Relaxed surfaces of CuInMo2O8 (C2/c)

Miller indices refer to the conventional cell with roughly a = 9.6 Å, b = 11.6 Å, c = 5.0 Å, beta = 91.3°. A slab's termination, or an adsorbate's site, needn't be the most stable one. Unless it was free, the lattice is the bulk crystal's, which may come from another functional.

A (010) slab (4 Cu, 4 In, 8 Mo and 32 O atoms), relaxed in r2SCAN:
48
Lattice="4.94 0 0 0.1744 9.5512 0 0 0 25.0052" pbc="T T F"
O 3.129 1.783 6.496
O 4.455 7.768 6.496
O 0.412 3.399 7.2
O 2.233 6.152 7.2
Mo 4.001 2.399 7.798
Mo 3.584 7.152 7.798
In 1.322 4.776 8.509
Cu 1.235 0 8.711
O 4.609 1.016 8.841
O 2.975 3.517 8.768
O 4.609 6.034 8.768
O 2.975 8.535 8.841
O 0.486 3.637 10.278
O 2.158 5.914 10.278
O 2.022 1.279 10.378
O 0.622 8.273 10.378
In 3.705 0 10.645
Cu 3.792 4.776 10.721
Mo 1.262 2.502 11.446
Mo 1.382 7.049 11.446
O 4.677 1.399 11.894
O 2.783 3.467 11.915
O 4.801 6.084 11.915
O 2.908 8.152 11.894
O 2.207 1.399 13.111
O 0.313 3.467 13.09
O 2.331 6.084 13.09
O 0.438 8.152 13.111
Mo 3.732 2.502 13.559
Mo 3.852 7.049 13.559
Cu 1.322 4.776 14.284
In 1.235 0 14.36
O 4.492 1.279 14.627
O 3.092 8.273 14.627
O 2.956 3.637 14.727
O 4.628 5.914 14.727
O 2.139 1.016 16.164
O 0.505 3.517 16.237
O 2.139 6.034 16.237
O 0.505 8.535 16.164
Cu 3.705 0 16.294
In 3.792 4.776 16.497
Mo 1.531 2.399 17.207
Mo 1.114 7.152 17.207
O 2.882 3.399 17.805
O 4.703 6.152 17.805
O 0.659 1.783 18.509
O 1.985 7.768 18.509

A (010) slab with H added as an adsorbate (8 Cu, 1 H, 8 In, 16 Mo and 64 O atoms, net moment 1 μB), relaxed in r2SCAN with the first 60 atoms held:
97
Lattice="-9.8801 0 0 4.7656 -9.5512 0 0 0 25.0052" pbc="T T F"
O -1.985 -7.768 5.246
O 2.955 -7.768 5.246
O -5.599 -1.783 5.246
O -0.659 -1.783 5.246
O -4.703 -6.152 5.95
O 0.237 -6.152 5.95
O -7.822 -3.399 5.95
O -2.882 -3.399 5.95
Mo -6.054 -7.152 6.548
Mo -1.114 -7.152 6.548
Mo -6.471 -2.399 6.548
Mo -1.531 -2.399 6.548
In -3.792 -4.776 7.259
In 1.148 -4.776 7.259
O -2.139 -6.034 7.518
O 2.801 -6.034 7.518
O -5.445 -3.517 7.518
O -0.505 -3.517 7.518
Cu -8.645 0 7.461
Cu -3.705 0 7.461
O -5.445 -8.535 7.591
O -0.505 -8.535 7.591
O -7.079 -1.016 7.591
O -2.139 -1.016 7.591
O -4.628 -5.914 9.028
O 0.312 -5.914 9.028
O -7.896 -3.637 9.028
O -2.956 -3.637 9.028
O -3.092 -8.273 9.128
O 1.848 -8.273 9.128
O -4.492 -1.279 9.128
O 0.448 -1.279 9.128
In -6.175 0 9.395
In -1.235 0 9.395
Cu -6.262 -4.776 9.471
Cu -1.322 -4.776 9.471
Mo -3.852 -7.049 10.196
Mo 1.088 -7.049 10.196
Mo -3.732 -2.502 10.196
Mo 1.208 -2.502 10.196
O -5.378 -8.152 10.644
O -0.438 -8.152 10.644
O -7.147 -1.399 10.644
O -2.207 -1.399 10.644
O -2.331 -6.084 10.665
O 2.609 -6.084 10.665
O -5.253 -3.467 10.665
O -0.313 -3.467 10.665
O -4.801 -6.084 11.84
O 0.139 -6.084 11.84
O -7.723 -3.467 11.84
O -2.783 -3.467 11.84
O -2.908 -8.152 11.861
O 2.032 -8.152 11.861
O -4.677 -1.399 11.861
O 0.263 -1.399 11.861
Mo -6.322 -7.049 12.309
Mo -1.382 -7.049 12.309
Mo -6.202 -2.502 12.309
Mo -1.262 -2.502 12.309
Cu -3.775 -4.782 12.992
Cu 1.138 -4.772 12.994
In -3.885 -9.549 13.09
In -3.707 -0.005 13.054
O -5.568 -8.275 13.408
O -0.609 -8.27 13.392
O -6.968 -1.284 13.392
O -2.019 -1.267 13.392
O -2.134 -5.894 13.51
O 2.743 -5.921 13.49
O -0.502 -3.662 13.5
O -5.388 -3.63 13.471
O -2.993 -8.521 14.911
O 0.347 -1.054 14.915
O -4.612 -0.984 14.892
Cu -1.421 -9.53 14.987
O 2.007 -8.516 14.971
O -4.581 -5.99 14.954
O -7.952 -3.588 14.95
Cu -1.209 -0.016 14.996
In -6.255 -4.771 15.175
O 0.25 -6.25 15.321
In -1.332 -4.768 15.252
O -2.896 -3.345 15.26
Mo -3.601 -7.135 15.94
Mo 0.959 -2.437 15.945
Mo 1.43 -7.278 16.115
Mo -4.083 -2.286 16.057
O 2.74 -6.191 16.547
O -5.426 -3.36 16.524
O -2.265 -6.138 16.58
O -0.364 -3.446 16.593
O -4.525 -7.756 17.209
O -8.002 -1.811 17.213
O -3.464 -1.458 17.422
O 0.763 -8.199 17.565
H 0.936 -9.158 17.709

A (010) slab with H added as an adsorbate (8 Cu, 1 H, 8 In, 16 Mo and 64 O atoms, net moment 1 μB), relaxed in r2SCAN with the first 60 atoms held:
97
Lattice="-9.8801 0 0 4.7656 -9.5512 0 0 0 25.0052" pbc="T T F"
O -1.985 -7.768 5.246
O 2.955 -7.768 5.246
O -5.599 -1.783 5.246
O -0.659 -1.783 5.246
O -4.703 -6.152 5.95
O 0.237 -6.152 5.95
O -7.822 -3.399 5.95
O -2.882 -3.399 5.95
Mo -6.054 -7.152 6.548
Mo -1.114 -7.152 6.548
Mo -6.471 -2.399 6.548
Mo -1.531 -2.399 6.548
In -3.792 -4.776 7.259
In 1.148 -4.776 7.259
O -2.139 -6.034 7.518
O 2.801 -6.034 7.518
O -5.445 -3.517 7.518
O -0.505 -3.517 7.518
Cu -8.645 0 7.461
Cu -3.705 0 7.461
O -5.445 -8.535 7.591
O -0.505 -8.535 7.591
O -7.079 -1.016 7.591
O -2.139 -1.016 7.591
O -4.628 -5.914 9.028
O 0.312 -5.914 9.028
O -7.896 -3.637 9.028
O -2.956 -3.637 9.028
O -3.092 -8.273 9.128
O 1.848 -8.273 9.128
O -4.492 -1.279 9.128
O 0.448 -1.279 9.128
In -6.175 0 9.395
In -1.235 0 9.395
Cu -6.262 -4.776 9.471
Cu -1.322 -4.776 9.471
Mo -3.852 -7.049 10.196
Mo 1.088 -7.049 10.196
Mo -3.732 -2.502 10.196
Mo 1.208 -2.502 10.196
O -5.378 -8.152 10.644
O -0.438 -8.152 10.644
O -7.147 -1.399 10.644
O -2.207 -1.399 10.644
O -2.331 -6.084 10.665
O 2.609 -6.084 10.665
O -5.253 -3.467 10.665
O -0.313 -3.467 10.665
O -4.801 -6.084 11.84
O 0.139 -6.084 11.84
O -7.723 -3.467 11.84
O -2.783 -3.467 11.84
O -2.908 -8.152 11.861
O 2.032 -8.152 11.861
O -4.677 -1.399 11.861
O 0.263 -1.399 11.861
Mo -6.322 -7.049 12.309
Mo -1.382 -7.049 12.309
Mo -6.202 -2.502 12.309
Mo -1.262 -2.502 12.309
Cu -3.8 -4.78 12.999
Cu 1.168 -4.781 12.998
In -8.637 -0.023 12.982
In 1.053 -9.548 13.089
O -5.502 -8.261 13.398
O -0.672 -8.293 13.423
O -6.965 -1.26 13.412
O -1.987 -1.261 13.401
O -2.194 -5.928 13.499
O 2.796 -5.912 13.506
O -5.435 -3.662 13.486
O -0.444 -3.62 13.483
O 1.967 -8.525 14.895
O -3.004 -3.538 14.946
O -4.585 -1.025 14.878
Cu 3.565 -9.513 14.978
O 0.312 -6.04 14.981
O -7.933 -3.503 15.035
O -9.393 -0.835 15.037
Cu -1.348 -9.508 15.088
In -6.265 -4.781 15.232
In -1.315 -4.746 15.159
O -4.584 -6.089 15.254
H -3.671 -9.334 15.592
O -2.959 -8.608 15.587
Mo 1.344 -7.157 15.941
Mo -4.003 -2.406 15.928
Mo 0.94 -2.393 16.002
Mo -3.55 -6.963 16.398
O -5.357 -3.4 16.542
O -0.466 -3.341 16.51
O 2.68 -6.145 16.557
O -2.158 -5.934 16.725
O 0.452 -7.802 17.222
O -3.109 -1.789 17.216
O -8.097 -1.868 17.361
O -4.39 -7.28 17.813

A (010) slab with H added as an adsorbate (8 Cu, 1 H, 8 In, 16 Mo and 64 O atoms, net moment 1 μB), relaxed in r2SCAN with the first 60 atoms held:
97
Lattice="-9.8801 0 0 4.7656 -9.5512 0 0 0 25.0052" pbc="T T F"
O -1.985 -7.768 5.246
O 2.955 -7.768 5.246
O -5.599 -1.783 5.246
O -0.659 -1.783 5.246
O -4.703 -6.152 5.95
O 0.237 -6.152 5.95
O -7.822 -3.399 5.95
O -2.882 -3.399 5.95
Mo -6.054 -7.152 6.548
Mo -1.114 -7.152 6.548
Mo -6.471 -2.399 6.548
Mo -1.531 -2.399 6.548
In -3.792 -4.776 7.259
In 1.148 -4.776 7.259
O -2.139 -6.034 7.518
O 2.801 -6.034 7.518
O -5.445 -3.517 7.518
O -0.505 -3.517 7.518
Cu -8.645 0 7.461
Cu -3.705 0 7.461
O -5.445 -8.535 7.591
O -0.505 -8.535 7.591
O -7.079 -1.016 7.591
O -2.139 -1.016 7.591
O -4.628 -5.914 9.028
O 0.312 -5.914 9.028
O -7.896 -3.637 9.028
O -2.956 -3.637 9.028
O -3.092 -8.273 9.128
O 1.848 -8.273 9.128
O -4.492 -1.279 9.128
O 0.448 -1.279 9.128
In -6.175 0 9.395
In -1.235 0 9.395
Cu -6.262 -4.776 9.471
Cu -1.322 -4.776 9.471
Mo -3.852 -7.049 10.196
Mo 1.088 -7.049 10.196
Mo -3.732 -2.502 10.196
Mo 1.208 -2.502 10.196
O -5.378 -8.152 10.644
O -0.438 -8.152 10.644
O -7.147 -1.399 10.644
O -2.207 -1.399 10.644
O -2.331 -6.084 10.665
O 2.609 -6.084 10.665
O -5.253 -3.467 10.665
O -0.313 -3.467 10.665
O -4.801 -6.084 11.84
O 0.139 -6.084 11.84
O -7.723 -3.467 11.84
O -2.783 -3.467 11.84
O -2.908 -8.152 11.861
O 2.032 -8.152 11.861
O -4.677 -1.399 11.861
O 0.263 -1.399 11.861
Mo -6.322 -7.049 12.309
Mo -1.382 -7.049 12.309
Mo -6.202 -2.502 12.309
Mo -1.262 -2.502 12.309
Cu -3.791 -4.776 13.044
Cu 1.141 -4.775 13.036
In 1.073 -9.539 13.12
In -8.661 -0.01 13.095
O -5.586 -8.28 13.377
O -0.629 -8.278 13.368
O -6.932 -1.253 13.412
O -2.012 -1.279 13.377
O -2.148 -5.917 13.477
O 2.767 -5.914 13.465
O -5.437 -3.646 13.461
O -0.49 -3.647 13.47
O -3.01 -8.523 14.803
O -4.593 -1.113 14.789
O -4.612 -6.023 14.947
O 0.328 -1.032 14.935
O 1.946 -8.582 14.992
O -2.969 -3.585 14.954
O -7.934 -3.535 14.988
O 0.317 -6.107 15.098
Cu -6.219 -0.103 15.085
Cu -1.241 -0.027 15.104
In -6.268 -4.772 15.242
In -1.321 -4.837 15.27
Mo -3.624 -7.188 15.901
Mo -3.971 -2.426 15.901
Mo 0.908 -2.432 15.972
Mo 1.396 -7.183 16.06
H -1.195 -9.259 16.512
O -5.329 -3.392 16.534
O -2.284 -6.212 16.554
O 2.769 -6.156 16.553
O -0.446 -3.435 16.558
O -4.544 -7.853 17.145
O -3.07 -1.755 17.155
O -8.119 -1.848 17.296
O 0.659 -7.733 17.464

A (010) slab (8 Cu, 8 In, 16 Mo and 64 O atoms), relaxed in r2SCAN with the first 60 atoms held:
96
Lattice="-9.8801 0 0 4.7656 -9.5512 0 0 0 25.0052" pbc="T T F"
O -1.985 -7.768 5.246
O 2.955 -7.768 5.246
O -5.599 -1.783 5.246
O -0.659 -1.783 5.246
O -4.703 -6.152 5.95
O 0.237 -6.152 5.95
O -7.822 -3.399 5.95
O -2.882 -3.399 5.95
Mo -6.054 -7.152 6.548
Mo -1.114 -7.152 6.548
Mo -6.471 -2.399 6.548
Mo -1.531 -2.399 6.548
In -3.792 -4.776 7.259
In 1.148 -4.776 7.259
O -2.139 -6.034 7.518
O 2.801 -6.034 7.518
O -5.445 -3.517 7.518
O -0.505 -3.517 7.518
Cu -8.645 0 7.461
Cu -3.705 0 7.461
O -5.445 -8.535 7.591
O -0.505 -8.535 7.591
O -7.079 -1.016 7.591
O -2.139 -1.016 7.591
O -4.628 -5.914 9.028
O 0.312 -5.914 9.028
O -7.896 -3.637 9.028
O -2.956 -3.637 9.028
O -3.092 -8.273 9.128
O 1.848 -8.273 9.128
O -4.492 -1.279 9.128
O 0.448 -1.279 9.128
In -6.175 0 9.395
In -1.235 0 9.395
Cu -6.262 -4.776 9.471
Cu -1.322 -4.776 9.471
Mo -3.852 -7.049 10.196
Mo 1.088 -7.049 10.196
Mo -3.732 -2.502 10.196
Mo 1.208 -2.502 10.196
O -5.378 -8.152 10.644
O -0.438 -8.152 10.644
O -7.147 -1.399 10.644
O -2.207 -1.399 10.644
O -2.331 -6.084 10.665
O 2.609 -6.084 10.665
O -5.253 -3.467 10.665
O -0.313 -3.467 10.665
O -4.801 -6.084 11.84
O 0.139 -6.084 11.84
O -7.723 -3.467 11.84
O -2.783 -3.467 11.84
O -2.908 -8.152 11.861
O 2.032 -8.152 11.861
O -4.677 -1.399 11.861
O 0.263 -1.399 11.861
Mo -6.322 -7.049 12.309
Mo -1.382 -7.049 12.309
Mo -6.202 -2.502 12.309
Mo -1.262 -2.502 12.309
Cu -3.791 -4.775 13.035
Cu 1.146 -4.776 13.03
In -8.645 0 13.111
In -3.704 0 13.111
O -5.563 -8.272 13.377
O -0.622 -8.272 13.377
O -6.962 -1.279 13.379
O -2.022 -1.28 13.377
O -2.158 -5.914 13.478
O 2.781 -5.915 13.477
O -5.426 -3.637 13.476
O -0.488 -3.636 13.478
O -2.975 -8.536 14.914
O 1.965 -8.536 14.916
O -4.607 -1.018 14.913
O 0.33 -1.018 14.914
Cu 3.532 -9.55 15.046
O -4.61 -6.036 14.991
O 0.33 -6.039 14.991
O -7.915 -3.519 14.987
O -2.974 -3.523 14.99
Cu -6.175 -0.004 15.041
In -6.263 -4.778 15.246
In -1.322 -4.781 15.253
Mo -3.586 -7.156 15.96
Mo 1.357 -7.155 15.962
Mo -4 -2.402 15.956
Mo 0.939 -2.401 15.958
O -2.237 -6.156 16.562
O 2.707 -6.153 16.558
O -5.351 -3.4 16.554
O -0.41 -3.403 16.558
O -4.46 -7.778 17.258
O 0.486 -7.774 17.262
O -8.068 -1.781 17.257
O -3.129 -1.784 17.257

A (010) slab (8 Cu, 8 In, 16 Mo and 64 O atoms), relaxed in HSE06+D4 with the first 60 atoms held:
96
Lattice="-9.8801 0 0 4.7656 -9.5512 0 0 0 25.0052" pbc="T T F"
O -1.985 -7.768 5.246
O 2.955 -7.768 5.246
O -5.599 -1.783 5.246
O -0.659 -1.783 5.246
O -4.703 -6.152 5.95
O 0.237 -6.152 5.95
O -7.822 -3.399 5.95
O -2.882 -3.399 5.95
Mo -6.054 -7.152 6.548
Mo -1.114 -7.152 6.548
Mo -6.471 -2.399 6.548
Mo -1.531 -2.399 6.548
In -3.792 -4.776 7.259
In 1.148 -4.776 7.259
O -2.139 -6.034 7.518
O 2.801 -6.034 7.518
O -5.445 -3.517 7.518
O -0.505 -3.517 7.518
Cu -8.645 0 7.461
Cu -3.705 0 7.461
O -5.445 -8.535 7.591
O -0.505 -8.535 7.591
O -7.079 -1.016 7.591
O -2.139 -1.016 7.591
O -4.628 -5.914 9.028
O 0.312 -5.914 9.028
O -7.896 -3.637 9.028
O -2.956 -3.637 9.028
O -3.092 -8.273 9.128
O 1.848 -8.273 9.128
O -4.492 -1.279 9.128
O 0.448 -1.279 9.128
In -6.175 0 9.395
In -1.235 0 9.395
Cu -6.262 -4.776 9.471
Cu -1.322 -4.776 9.471
Mo -3.852 -7.049 10.196
Mo 1.088 -7.049 10.196
Mo -3.732 -2.502 10.196
Mo 1.208 -2.502 10.196
O -5.378 -8.152 10.644
O -0.438 -8.152 10.644
O -7.147 -1.399 10.644
O -2.207 -1.399 10.644
O -2.331 -6.084 10.665
O 2.609 -6.084 10.665
O -5.253 -3.467 10.665
O -0.313 -3.467 10.665
O -4.801 -6.084 11.84
O 0.139 -6.084 11.84
O -7.723 -3.467 11.84
O -2.783 -3.467 11.84
O -2.908 -8.152 11.861
O 2.032 -8.152 11.861
O -4.677 -1.399 11.861
O 0.263 -1.399 11.861
Mo -6.322 -7.049 12.309
Mo -1.382 -7.049 12.309
Mo -6.202 -2.502 12.309
Mo -1.262 -2.502 12.309
Cu -3.792 -4.776 12.994
Cu 1.148 -4.776 12.994
In -8.645 0 13.1
In -3.705 0 13.1
O -5.556 -8.261 13.329
O -0.616 -8.261 13.329
O -6.969 -1.29 13.329
O -2.029 -1.29 13.329
O -2.113 -5.95 13.483
O 2.827 -5.95 13.483
O -5.471 -3.602 13.483
O -0.531 -3.602 13.483
O -2.985 -8.523 14.893
O 1.955 -8.523 14.893
O -4.6 -1.028 14.893
O 0.341 -1.028 14.893
O -4.624 -6.046 15.004
O 0.316 -6.046 15.004
O -7.9 -3.505 15.004
O -2.96 -3.505 15.004
Cu -6.175 0 15.135
Cu -1.235 0 15.135
In -6.262 -4.776 15.247
In -1.322 -4.776 15.247
Mo -3.585 -7.155 15.933
Mo 1.355 -7.155 15.933
Mo -3.999 -2.396 15.933
Mo 0.941 -2.396 15.933
O -2.245 -6.159 16.521
O 2.695 -6.159 16.521
O -5.339 -3.392 16.521
O -0.399 -3.392 16.521
O -4.435 -7.782 17.226
O 0.505 -7.782 17.226
O -8.089 -1.769 17.226
O -3.149 -1.769 17.226

A (010) slab with H added as an adsorbate (8 Cu, 1 H, 8 In, 16 Mo and 64 O atoms, net moment 1 μB), relaxed in HSE06+D4 with the first 60 atoms held:
97
Lattice="-9.8801 0 0 4.7656 -9.5512 0 0 0 25.0052" pbc="T T F"
O -1.985 -7.768 5.246
O 2.955 -7.768 5.246
O -5.599 -1.783 5.246
O -0.659 -1.783 5.246
O -4.703 -6.152 5.95
O 0.237 -6.152 5.95
O -7.822 -3.399 5.95
O -2.882 -3.399 5.95
Mo -6.054 -7.152 6.548
Mo -1.114 -7.152 6.548
Mo -6.471 -2.399 6.548
Mo -1.531 -2.399 6.548
In -3.792 -4.776 7.259
In 1.148 -4.776 7.259
O -2.139 -6.034 7.518
O 2.801 -6.034 7.518
O -5.445 -3.517 7.518
O -0.505 -3.517 7.518
Cu -8.645 0 7.461
Cu -3.705 0 7.461
O -5.445 -8.535 7.591
O -0.505 -8.535 7.591
O -7.079 -1.016 7.591
O -2.139 -1.016 7.591
O -4.628 -5.914 9.028
O 0.312 -5.914 9.028
O -7.896 -3.637 9.028
O -2.956 -3.637 9.028
O -3.092 -8.273 9.128
O 1.848 -8.273 9.128
O -4.492 -1.279 9.128
O 0.448 -1.279 9.128
In -6.175 0 9.395
In -1.235 0 9.395
Cu -6.262 -4.776 9.471
Cu -1.322 -4.776 9.471
Mo -3.852 -7.049 10.196
Mo 1.088 -7.049 10.196
Mo -3.732 -2.502 10.196
Mo 1.208 -2.502 10.196
O -5.378 -8.152 10.644
O -0.438 -8.152 10.644
O -7.147 -1.399 10.644
O -2.207 -1.399 10.644
O -2.331 -6.084 10.665
O 2.609 -6.084 10.665
O -5.253 -3.467 10.665
O -0.313 -3.467 10.665
O -4.801 -6.084 11.84
O 0.139 -6.084 11.84
O -7.723 -3.467 11.84
O -2.783 -3.467 11.84
O -2.908 -8.152 11.861
O 2.032 -8.152 11.861
O -4.677 -1.399 11.861
O 0.263 -1.399 11.861
Mo -6.322 -7.049 12.309
Mo -1.382 -7.049 12.309
Mo -6.202 -2.502 12.309
Mo -1.262 -2.502 12.309
Cu -3.771 -4.795 12.945
Cu 1.168 -4.806 12.979
In -3.699 -0.002 13.015
In -3.93 -9.515 13.086
O -0.595 -8.257 13.328
O -6.987 -1.286 13.316
O -2.032 -1.287 13.338
O -5.586 -8.288 13.463
O -2.072 -5.935 13.524
O -5.412 -3.566 13.478
O -0.548 -3.626 13.49
O 2.778 -5.91 13.56
O -4.601 -0.99 14.842
O -2.993 -8.506 14.907
O 0.374 -1.093 14.903
Cu -1.43 -9.545 15.033
O -4.559 -5.976 14.982
O -7.917 -3.548 15.013
Cu -1.178 -0.006 15.038
O 1.964 -8.509 15.052
In -6.246 -4.781 15.129
In -1.356 -4.773 15.254
O -2.888 -3.331 15.257
O 0.185 -6.316 15.431
Mo -3.608 -7.139 15.93
Mo 0.949 -2.44 15.959
Mo -4.09 -2.284 16.005
Mo 1.401 -7.293 16.18
O -5.418 -3.348 16.459
O 2.693 -6.204 16.557
O -2.287 -6.145 16.567
O -0.376 -3.466 16.554
O -4.527 -7.758 17.185
O -8.074 -1.804 17.247
O -3.506 -1.471 17.373
O 0.804 -8.196 17.656
H 0.934 -9.16 17.789
